Relaxed crystal structures

LuVO4 (I41/amd), relaxed in HSEsol:
{"group": "I4_1/amd", "origin": 2, "cell": {"a": 6.974, "c": 6.157}, "sites": [["Lu", "4a", 0, 0.75, 0.125], ["V", "4b", 0, 0.25, 0.375], ["O", "16h", 0, 0.0641, 0.2]]}

LuSnSbO6 (P312), relaxed in r2SCAN:
{"group": "P312", "cell": {"a": 5.332, "c": 4.464}, "sites": [["Sn", "1a", 0, 0, 0], ["Lu", "1d", "1/3", "2/3", 0.5], ["Sb", "1f", "2/3", "1/3", 0.5], ["O", "6l", 0.3435, 0.0256, 0.2556]]}
